Relaxed point defects in Nb3AlC2 (P63/mmc)

Each is one defect in a periodic cell, named by the atoms that it adds and removes. Nearby atoms may have rearranged, and its site needn't be the most stable one. Unless it was free, the lattice is the bulk crystal's, which may come from another functional.

One interstitial Cu atom (Al18C36CuNb54), relaxed in r2SCAN with the lattice free:
109
Lattice="4.6797 8.1055 0 4.6797 -8.1055 0 0 0 -19.2155" pbc="T T T"
Nb 4.681 -2.722 -19.204
Nb 3.119 -0.017 -19.204
Nb 6.243 -0.017 -19.204
Nb 1.558 2.682 -19.208
Nb 4.681 2.679 -19.175
Nb 7.804 2.682 -19.208
Nb 3.117 5.388 -19.175
Nb 6.245 5.388 -19.175
Nb 4.681 8.091 -19.208
C 4.681 -4.522 -17.885
C 3.124 -1.817 -17.875
C 6.237 -1.817 -17.875
C 1.561 0.883 -17.885
C 4.681 0.879 -17.875
C 7.801 0.883 -17.885
C 3.117 3.582 -17.871
C 6.245 3.582 -17.871
C 4.681 6.291 -17.871
Nb 4.681 -6.322 -16.646
Nb 3.124 -3.621 -16.638
Nb 6.238 -3.621 -16.638
Nb 1.562 -0.916 -16.638
Nb 4.681 -0.919 -16.643
Nb 7.8 -0.916 -16.638
Nb 3.119 1.781 -16.638
Nb 6.243 1.781 -16.638
Nb 4.681 4.485 -16.629
Al 4.681 -2.716 -14.403
Al 3.124 -0.02 -14.403
Al 6.238 -0.02 -14.403
Al 1.556 2.681 -14.403
Al 4.681 2.678 -14.403
Al 7.805 2.681 -14.403
Al 3.116 5.389 -14.403
Al 6.246 5.389 -14.403
Al 4.681 8.093 -14.403
Nb 4.681 -6.322 -12.16
Nb 3.124 -3.621 -12.168
Nb 6.238 -3.621 -12.168
Nb 1.562 -0.916 -12.168
Nb 4.681 -0.919 -12.163
Nb 7.8 -0.916 -12.168
Nb 3.119 1.781 -12.168
Nb 6.243 1.781 -12.168
Nb 4.681 4.485 -12.176
C 4.681 -4.522 -10.92
C 3.124 -1.817 -10.93
C 6.237 -1.817 -10.93
C 1.561 0.883 -10.92
C 4.681 0.879 -10.93
C 7.801 0.883 -10.92
C 3.117 3.582 -10.934
C 6.245 3.582 -10.934
C 4.681 6.291 -10.934
Nb 4.681 -2.722 -9.602
Nb 3.119 -0.017 -9.602
Nb 6.243 -0.017 -9.602
Nb 1.558 2.682 -9.597
Nb 4.681 2.679 -9.631
Nb 7.804 2.682 -9.597
Nb 3.117 5.388 -9.631
Nb 6.245 5.388 -9.631
Nb 4.681 8.091 -9.597
C 4.681 -6.322 -8.269
C 3.128 -3.621 -8.285
C 6.233 -3.621 -8.285
C 1.564 -0.912 -8.285
C 4.681 -0.919 -8.269
C 7.798 -0.912 -8.285
C 3.117 1.777 -8.285
C 6.245 1.777 -8.285
C 4.681 4.485 -8.338
Nb 3.146 3.599 -7.093
Nb 6.215 3.599 -7.093
Nb 4.681 6.257 -7.093
Nb 4.681 -4.531 -7.002
Nb 3.113 -1.824 -7.035
Nb 6.248 -1.824 -7.035
Nb 1.553 0.888 -7.002
Nb 4.681 0.891 -7.035
Nb 7.809 0.888 -7.002
Cu 4.681 -6.322 -4.795
Al 4.681 -2.668 -4.795
Al 3.165 -0.044 -4.795
Al 6.196 -0.044 -4.795
Al 4.681 2.708 -4.795
Al 1.931 2.897 -4.795
Al 7.431 2.897 -4.795
Al 3.142 5.374 -4.795
Al 6.22 5.374 -4.795
Al 4.681 7.66 -4.795
Nb 4.681 -4.531 -2.588
Nb 3.113 -1.824 -2.555
Nb 6.248 -1.824 -2.555
Nb 1.553 0.888 -2.588
Nb 4.681 0.891 -2.555
Nb 7.809 0.888 -2.588
Nb 3.146 3.599 -2.497
Nb 6.215 3.599 -2.497
Nb 4.681 6.257 -2.497
C 4.681 -6.322 -1.321
C 3.128 -3.621 -1.305
C 6.233 -3.621 -1.305
C 1.564 -0.912 -1.305
C 4.681 -0.919 -1.321
C 7.798 -0.912 -1.305
C 3.117 1.777 -1.305
C 6.245 1.777 -1.305
C 4.681 4.485 -1.252
